Relaxed structures from a DFT study of Cu(dmap)2 adsorbed on Al-terminated θ-CuAl2(001)

They can include metastable forms and reference structures, such as a clean host or a free molecule. Learned potentials proposed many of the starting structures, and made any amorphous part.

A slab (Al80C10Cu31H24N2O2), relaxed in rev-vdW-DF2 with the first 60 atoms held:
149
Lattice="13.5152 0 0 0 13.5152 0 0 0 25" pbc="T T F"
Al 2.275 0.068 6
Al 5.474 0.428 6
Al 13.447 2.275 6
Al 3.131 2.635 6
Al 7.681 2.771 6
Al 10.88 3.131 6
Al 5.338 4.978 6
Al 8.537 5.338 6
Al 13.087 5.474 6
Al 2.771 5.834 6
Al 10.744 7.681 6
Al 0.428 8.041 6
Al 4.978 8.177 6
Al 8.177 8.537 6
Al 2.635 10.384 6
Al 5.834 10.744 6
Al 10.384 10.88 6
Al 0.068 11.24 6
Al 8.041 13.087 6
Al 11.24 13.447 6
Cu 0 0 7.218
Cu 9.461 1.352 7.218
Cu 5.406 2.703 7.218
Cu 1.352 4.055 7.218
Cu 10.812 5.406 7.218
Cu 6.758 6.758 7.218
Cu 2.703 8.109 7.218
Cu 12.164 9.461 7.218
Cu 8.109 10.812 7.218
Cu 4.055 12.164 7.218
Al 3.987 0.924 8.435
Al 7.186 1.284 8.435
Al 11.736 1.419 8.435
Al 1.419 1.779 8.435
Al 9.393 3.627 8.435
Al 12.591 3.987 8.435
Al 3.627 4.122 8.435
Al 6.826 4.482 8.435
Al 1.284 6.33 8.435
Al 4.482 6.69 8.435
Al 9.033 6.826 8.435
Al 12.232 7.186 8.435
Al 6.69 9.033 8.435
Al 9.889 9.393 8.435
Al 0.924 9.529 8.435
Al 4.122 9.889 8.435
Al 12.096 11.736 8.435
Al 1.779 12.096 8.435
Al 6.33 12.232 8.435
Al 9.529 12.591 8.435
Cu 0 0 9.653
Cu 9.461 1.352 9.653
Cu 5.406 2.703 9.653
Cu 1.352 4.055 9.653
Cu 10.812 5.406 9.653
Cu 6.758 6.758 9.653
Cu 2.703 8.109 9.653
Cu 12.164 9.461 9.653
Cu 8.109 10.812 9.653
Cu 4.055 12.164 9.653
Al 2.836 5.827 10.742
Al 2.273 0.094 10.806
Al 5.48 0.434 10.815
Al 13.426 2.273 10.808
Al 3.13 2.617 10.816
Al 7.67 2.798 10.833
Al 10.896 3.127 10.818
Al 5.365 4.99 10.827
Al 8.522 5.312 10.779
Al 13.1 5.489 10.782
Al 10.709 7.677 10.827
Al 0.431 8.031 10.801
Al 4.971 8.158 10.833
Al 8.182 8.504 10.849
Al 2.59 10.401 10.782
Al 5.817 10.717 10.784
Al 10.403 10.939 10.757
Al 0.064 11.238 10.82
Al 8.01 13.1 10.813
Al 11.236 13.458 10.818
Cu 13.505 0.004 12.124
Cu 9.435 1.355 12.126
Cu 5.401 2.733 12.133
Cu 1.352 4.029 12.098
Cu 10.833 5.418 12.101
Cu 2.72 8.108 12.133
Cu 12.145 9.443 12.132
Cu 8.105 10.816 12.119
Cu 4.034 12.199 12.102
Cu 6.718 6.757 12.191
Al 3.639 4.348 12.947
Al 9.281 3.645 13.023
Al 1.326 6.293 13.038
Al 12.395 7.13 13.002
Al 6.566 9.102 13.022
Al 9.855 9.356 12.953
Al 4.111 9.944 13.023
Al 3.95 0.954 13.1
Al 7.138 1.218 13.088
Al 11.727 1.456 13.108
Al 1.461 1.759 13.09
Al 12.591 3.93 13.057
Al 0.924 9.568 13.083
Al 12.047 11.749 13.082
Al 1.755 12.057 13.078
Al 6.307 12.245 13.093
Al 9.566 12.583 13.079
Al 8.973 6.617 13.17
Al 6.524 4.536 13.395
Al 4.476 6.864 13.401
O 9.426 8.092 14.326
Cu 8.52 4.911 14.891
O 6.389 4.466 15.204
H 11.146 7.746 15.445
H 10.644 10.193 15.413
H 4.362 4.508 15.501
H 11.377 5.633 15.505
H 2.221 7.392 15.618
C 10.106 8.095 15.607
N 4.308 7.082 15.726
H 3.789 9.136 15.721
H 2.703 5.682 15.761
H 5.529 8.809 15.901
C 5.295 4.731 16.063
C 2.928 6.702 16.1
C 10.144 9.525 16.134
C 4.526 8.469 16.19
H 6.282 6.626 16.27
H 9.123 9.906 16.301
C 10.914 5.3 16.443
H 10.949 4.203 16.461
N 9.501 5.738 16.508
C 5.277 6.217 16.462
C 9.405 7.216 16.642
H 8.336 7.486 16.665
H 5.392 2.757 16.918
H 10.707 9.579 17.078
H 2.803 6.76 17.199
C 5.337 3.797 17.268
H 11.484 5.702 17.305
H 4.413 8.522 17.291
H 5.06 6.33 17.545
H 8.869 4.048 17.616
H 9.839 7.488 17.627
C 8.881 5.142 17.713
H 7.85 5.503 17.812
H 4.431 3.913 17.882
H 6.213 3.993 17.905
H 9.449 5.422 18.622

A slab (Al80C10Cu31H24N2O2), relaxed in rev-vdW-DF2 with the first 60 atoms held:
149
Lattice="13.5152 0 0 0 13.5152 0 0 0 25" pbc="T T F"
Al 2.275 0.068 6
Al 5.474 0.428 6
Al 13.447 2.275 6
Al 3.131 2.635 6
Al 7.681 2.771 6
Al 10.88 3.131 6
Al 5.338 4.978 6
Al 8.537 5.338 6
Al 13.087 5.474 6
Al 2.771 5.834 6
Al 10.744 7.681 6
Al 0.428 8.041 6
Al 4.978 8.177 6
Al 8.177 8.537 6
Al 2.635 10.384 6
Al 5.834 10.744 6
Al 10.384 10.88 6
Al 0.068 11.24 6
Al 8.041 13.087 6
Al 11.24 13.447 6
Cu 0 0 7.218
Cu 9.461 1.352 7.218
Cu 5.406 2.703 7.218
Cu 1.352 4.055 7.218
Cu 10.812 5.406 7.218
Cu 6.758 6.758 7.218
Cu 2.703 8.109 7.218
Cu 12.164 9.461 7.218
Cu 8.109 10.812 7.218
Cu 4.055 12.164 7.218
Al 3.987 0.924 8.435
Al 7.186 1.284 8.435
Al 11.736 1.419 8.435
Al 1.419 1.779 8.435
Al 9.393 3.627 8.435
Al 12.591 3.987 8.435
Al 3.627 4.122 8.435
Al 6.826 4.482 8.435
Al 1.284 6.33 8.435
Al 4.482 6.69 8.435
Al 9.033 6.826 8.435
Al 12.232 7.186 8.435
Al 6.69 9.033 8.435
Al 9.889 9.393 8.435
Al 0.924 9.529 8.435
Al 4.122 9.889 8.435
Al 12.096 11.736 8.435
Al 1.779 12.096 8.435
Al 6.33 12.232 8.435
Al 9.529 12.591 8.435
Cu 0 0 9.653
Cu 9.461 1.352 9.653
Cu 5.406 2.703 9.653
Cu 1.352 4.055 9.653
Cu 10.812 5.406 9.653
Cu 6.758 6.758 9.653
Cu 2.703 8.109 9.653
Cu 12.164 9.461 9.653
Cu 8.109 10.812 9.653
Cu 4.055 12.164 9.653
Al 2.286 0.077 10.81
Al 5.501 0.43 10.785
Al 13.399 2.272 10.761
Al 3.146 2.604 10.798
Al 10.855 3.122 10.827
Al 5.344 4.975 10.815
Al 8.534 5.278 10.808
Al 13.094 5.477 10.827
Al 2.805 5.826 10.796
Al 10.734 7.673 10.812
Al 0.426 8.013 10.806
Al 4.99 8.206 10.799
Al 8.206 8.528 10.799
Al 2.631 10.385 10.812
Al 5.832 10.745 10.826
Al 10.391 10.927 10.786
Al 0.102 11.233 10.797
Al 8.018 13.123 10.798
Al 11.238 13.491 10.841
Al 7.693 2.741 10.909
Cu 5.456 2.685 12.145
Cu 1.361 4.042 12.115
Cu 10.831 5.377 12.123
Cu 6.774 6.787 12.093
Cu 2.712 8.105 12.118
Cu 12.166 9.444 12.116
Cu 8.099 10.814 12.114
Cu 4.059 12.16 12.113
Cu 13.501 0.015 12.153
Cu 9.472 1.395 12.195
Al 1.542 1.745 13.013
Al 12.572 3.715 12.954
Al 3.655 4.177 13.031
Al 6.935 4.534 13.032
Al 12.002 11.733 12.977
Al 6.369 12.409 12.998
Al 9.523 12.589 13.044
Al 4.043 0.907 13.12
Al 1.256 6.331 13.08
Al 4.493 6.658 13.069
Al 9.058 6.837 13.085
Al 12.283 7.159 13.086
Al 6.657 9.047 13.084
Al 9.869 9.345 13.064
Al 0.941 9.566 13.073
Al 4.172 9.875 13.084
Al 1.783 12.055 13.078
Al 11.686 1.206 13.431
Al 7.278 1.372 13.448
Al 9.651 3.623 13.409
Cu 7.723 3.729 15.051
O 7.566 1.551 15.236
O 9.893 3.735 15.192
H 0.37 0.573 15.609
H 11.893 3.574 15.583
N 11.807 0.963 15.672
H 13.467 2.301 15.718
H 4.816 3.115 15.688
H 12.246 12.4 15.677
H 5.645 1.16 15.935
H 10.518 12.801 15.867
H 4.957 4.853 16.017
C 13.197 1.296 16.068
H 9.826 1.509 16.147
C 10.923 3.354 16.079
C 11.538 13.099 16.144
H 7.003 12.612 16.156
C 6.69 1.229 16.306
C 10.843 1.851 16.398
C 5.12 3.853 16.441
N 6.548 3.69 16.777
C 7.069 13.4 16.92
H 10.782 5.258 17.088
H 13.296 1.25 17.169
H 11.655 13.053 17.243
H 4.492 3.731 17.347
H 6.763 5.724 17.28
H 8.104 13.43 17.297
C 6.79 2.345 17.352
C 10.849 4.193 17.35
H 11.013 1.682 17.481
C 6.928 4.74 17.739
H 7.814 2.341 17.761
H 6.396 13.135 17.751
H 9.965 3.92 17.949
H 11.742 4.035 17.975
H 7.99 4.645 17.994
H 6.084 2.156 18.187
H 6.324 4.668 18.665

A slab (Al80C10Cu31H24N2O2), relaxed in rev-vdW-DF2 with the first 60 atoms held:
149
Lattice="13.5152 0 0 0 13.5152 0 0 0 25" pbc="T T F"
Al 2.275 0.068 6
Al 5.474 0.428 6
Al 13.447 2.275 6
Al 3.131 2.635 6
Al 7.681 2.771 6
Al 10.88 3.131 6
Al 5.338 4.978 6
Al 8.537 5.338 6
Al 13.087 5.474 6
Al 2.771 5.834 6
Al 10.744 7.681 6
Al 0.428 8.041 6
Al 4.978 8.177 6
Al 8.177 8.537 6
Al 2.635 10.384 6
Al 5.834 10.744 6
Al 10.384 10.88 6
Al 0.068 11.24 6
Al 8.041 13.087 6
Al 11.24 13.447 6
Cu 0 0 7.218
Cu 9.461 1.352 7.218
Cu 5.406 2.703 7.218
Cu 1.352 4.055 7.218
Cu 10.812 5.406 7.218
Cu 6.758 6.758 7.218
Cu 2.703 8.109 7.218
Cu 12.164 9.461 7.218
Cu 8.109 10.812 7.218
Cu 4.055 12.164 7.218
Al 3.987 0.924 8.435
Al 7.186 1.284 8.435
Al 11.736 1.419 8.435
Al 1.419 1.779 8.435
Al 9.393 3.627 8.435
Al 12.591 3.987 8.435
Al 3.627 4.122 8.435
Al 6.826 4.482 8.435
Al 1.284 6.33 8.435
Al 4.482 6.69 8.435
Al 9.033 6.826 8.435
Al 12.232 7.186 8.435
Al 6.69 9.033 8.435
Al 9.889 9.393 8.435
Al 0.924 9.529 8.435
Al 4.122 9.889 8.435
Al 12.096 11.736 8.435
Al 1.779 12.096 8.435
Al 6.33 12.232 8.435
Al 9.529 12.591 8.435
Cu 0 0 9.653
Cu 9.461 1.352 9.653
Cu 5.406 2.703 9.653
Cu 1.352 4.055 9.653
Cu 10.812 5.406 9.653
Cu 6.758 6.758 9.653
Cu 2.703 8.109 9.653
Cu 12.164 9.461 9.653
Cu 8.109 10.812 9.653
Cu 4.055 12.164 9.653
Al 8.553 5.304 10.748
Al 2.298 0.085 10.778
Al 5.493 0.441 10.828
Al 13.434 2.264 10.839
Al 3.161 2.608 10.797
Al 7.696 2.766 10.797
Al 10.854 3.122 10.832
Al 5.333 4.985 10.833
Al 13.1 5.499 10.797
Al 2.791 5.821 10.811
Al 10.735 7.696 10.816
Al 0.422 8.039 10.818
Al 4.972 8.175 10.806
Al 8.201 8.549 10.806
Al 2.586 10.397 10.787
Al 5.813 10.699 10.764
Al 10.38 10.918 10.791
Al 11.213 13.437 10.793
Al 0.046 11.254 10.858
Al 8.052 13.115 10.898
Cu 0.032 0.007 12.149
Cu 5.451 2.734 12.115
Cu 1.389 3.993 12.143
Cu 10.809 5.397 12.148
Cu 6.761 6.773 12.118
Cu 2.689 8.106 12.12
Cu 12.153 9.488 12.13
Cu 8.116 10.861 12.136
Cu 4.026 12.165 12.069
Cu 9.41 1.357 12.203
Al 7.145 4.496 12.941
Al 1.8 1.636 13.038
Al 12.597 3.882 12.98
Al 9.063 6.938 13.018
Al 6.632 9.063 13.047
Al 4.141 9.884 13.041
Al 11.849 11.833 13.027
Al 6.297 12.295 12.954
Al 11.731 1.395 13.066
Al 3.671 4.154 13.097
Al 1.251 6.304 13.081
Al 4.467 6.655 13.094
Al 12.294 7.193 13.069
Al 9.885 9.438 13.122
Al 0.931 9.586 13.088
Al 1.795 12.062 13.101
Al 4.418 0.787 13.42
Al 7.265 1.73 13.432
Al 9.676 3.578 13.453
Al 9.341 12.684 13.489
Cu 6.421 13.452 14.993
O 7.103 1.956 15.218
O 8.744 12.896 15.184
H 7.351 3.945 15.618
H 10.441 5.769 15.597
N 9.943 3.716 15.699
H 12.042 4.046 15.69
H 8.695 5.446 15.731
H 6.662 10.479 15.688
H 11.554 2.345 15.904
H 8.716 10.953 15.924
H 4.978 10.903 16.039
C 7.517 2.965 16.114
C 9.688 5.128 16.076
H 9.299 1.774 16.218
C 11.309 3.382 16.169
H 11.014 11.866 16.197
C 8.856 12 16.275
C 9.011 2.814 16.445
C 5.998 10.913 16.445
N 6.391 12.304 16.746
C 10.231 12.1 16.933
H 5.601 2.906 17.11
H 9.75 5.243 17.174
H 11.365 3.51 17.266
C 7.767 12.343 17.298
H 4.424 12.83 17.292
H 10.403 13.124 17.303
C 6.667 2.937 17.379
H 6.033 10.292 17.363
H 9.186 2.997 17.524
C 5.433 12.851 17.725
H 7.949 13.37 17.656
H 10.324 11.397 17.776
H 5.691 0.373 17.965
H 6.906 2.057 17.996
H 6.851 3.835 17.988
H 7.838 11.656 18.167
H 5.436 12.251 18.657

A slab (Al80C10Cu31H24N2O2), relaxed in rev-vdW-DF2 with the first 60 atoms held:
149
Lattice="13.5152 0 0 0 13.5152 0 0 0 25" pbc="T T F"
Al 2.275 0.068 6
Al 5.474 0.428 6
Al 13.447 2.275 6
Al 3.131 2.635 6
Al 7.681 2.771 6
Al 10.88 3.131 6
Al 5.338 4.978 6
Al 8.537 5.338 6
Al 13.087 5.474 6
Al 2.771 5.834 6
Al 10.744 7.681 6
Al 0.428 8.041 6
Al 4.978 8.177 6
Al 8.177 8.537 6
Al 2.635 10.384 6
Al 5.834 10.744 6
Al 10.384 10.88 6
Al 0.068 11.24 6
Al 8.041 13.087 6
Al 11.24 13.447 6
Cu 0 0 7.218
Cu 9.461 1.352 7.218
Cu 5.406 2.703 7.218
Cu 1.352 4.055 7.218
Cu 10.812 5.406 7.218
Cu 6.758 6.758 7.218
Cu 2.703 8.109 7.218
Cu 12.164 9.461 7.218
Cu 8.109 10.812 7.218
Cu 4.055 12.164 7.218
Al 3.987 0.924 8.435
Al 7.186 1.284 8.435
Al 11.736 1.419 8.435
Al 1.419 1.779 8.435
Al 9.393 3.627 8.435
Al 12.591 3.987 8.435
Al 3.627 4.122 8.435
Al 6.826 4.482 8.435
Al 1.284 6.33 8.435
Al 4.482 6.69 8.435
Al 9.033 6.826 8.435
Al 12.232 7.186 8.435
Al 6.69 9.033 8.435
Al 9.889 9.393 8.435
Al 0.924 9.529 8.435
Al 4.122 9.889 8.435
Al 12.096 11.736 8.435
Al 1.779 12.096 8.435
Al 6.33 12.232 8.435
Al 9.529 12.591 8.435
Cu 0 0 9.653
Cu 9.461 1.352 9.653
Cu 5.406 2.703 9.653
Cu 1.352 4.055 9.653
Cu 10.812 5.406 9.653
Cu 6.758 6.758 9.653
Cu 2.703 8.109 9.653
Cu 12.164 9.461 9.653
Cu 8.109 10.812 9.653
Cu 4.055 12.164 9.653
Al 2.3 0.102 10.797
Al 5.496 0.411 10.787
Al 13.452 2.282 10.822
Al 10.9 3.115 10.809
Al 5.348 5.005 10.798
Al 8.53 5.306 10.81
Al 13.112 5.472 10.812
Al 2.813 5.839 10.78
Al 10.716 7.71 10.758
Al 0.418 8.015 10.796
Al 5.003 8.188 10.822
Al 8.175 8.546 10.806
Al 2.595 10.405 10.759
Al 0.081 11.239 10.8
Al 8.009 13.069 10.795
Al 11.202 13.406 10.779
Al 3.151 2.649 10.874
Al 7.667 2.763 10.854
Al 5.863 10.741 10.897
Al 10.342 10.842 10.857
Cu 0.008 0.012 12.115
Cu 9.428 1.355 12.119
Cu 10.84 5.375 12.111
Cu 6.804 6.775 12.115
Cu 2.691 8.089 12.065
Cu 4.104 12.154 12.124
Cu 5.4 2.731 12.161
Cu 1.417 4.064 12.155
Cu 12.151 9.466 12.152
Cu 8.082 10.756 12.224
Al 4.137 9.844 12.949
Al 7.087 1.028 13.027
Al 3.773 4.512 13.046
Al 9.2 6.977 12.95
Al 12.323 7.144 13.006
Al 0.967 9.591 13.031
Al 11.972 11.819 12.957
Al 3.993 0.903 13.102
Al 11.722 1.45 13.063
Al 1.507 1.749 13.088
Al 9.337 3.643 13.082
Al 12.62 3.923 13.085
Al 6.864 4.504 13.112
Al 1.304 6.346 13.113
Al 1.795 12.087 13.071
Al 9.464 12.619 13.103
Al 4.646 7.13 13.41
Al 10.017 9.527 13.428
Al 7.181 8.802 13.469
Al 6.268 12.018 13.504
Cu 5.187 9.206 14.942
O 5.971 11.421 15.194
O 7.189 8.644 15.262
H 12.125 10.768 15.508
H 10.627 7.519 15.643
H 12.114 8.495 15.626
N 10.338 9.632 15.65
H 4.125 12.238 15.684
H 2.623 10.676 15.801
H 10.653 11.732 15.82
H 5.861 0.482 16.005
C 11.1 8.422 16.044
H 8.817 6.716 16.051
H 2.363 8.948 16.107
H 8.583 10.698 16.085
C 11.171 10.795 16.056
C 5.095 11.978 16.163
C 7.963 8.691 16.434
C 9.063 9.766 16.429
C 2.793 9.87 16.525
N 4.238 9.675 16.753
C 5.682 13.242 16.784
C 8.319 7.266 16.862
H 7.386 6.727 17.082
H 11.167 8.354 17.145
H 11.377 10.744 17.142
H 7.31 9.101 17.236
H 3.962 7.665 17.329
C 4.858 10.927 17.253
H 6.647 13.017 17.267
H 4.999 0.158 17.532
H 9.357 9.909 17.49
H 2.28 10.119 17.477
C 4.413 8.583 17.729
H 5.84 10.667 17.68
H 8.955 7.246 17.76
H 5.48 8.402 17.906
H 4.233 11.352 18.065
H 3.927 8.832 18.693
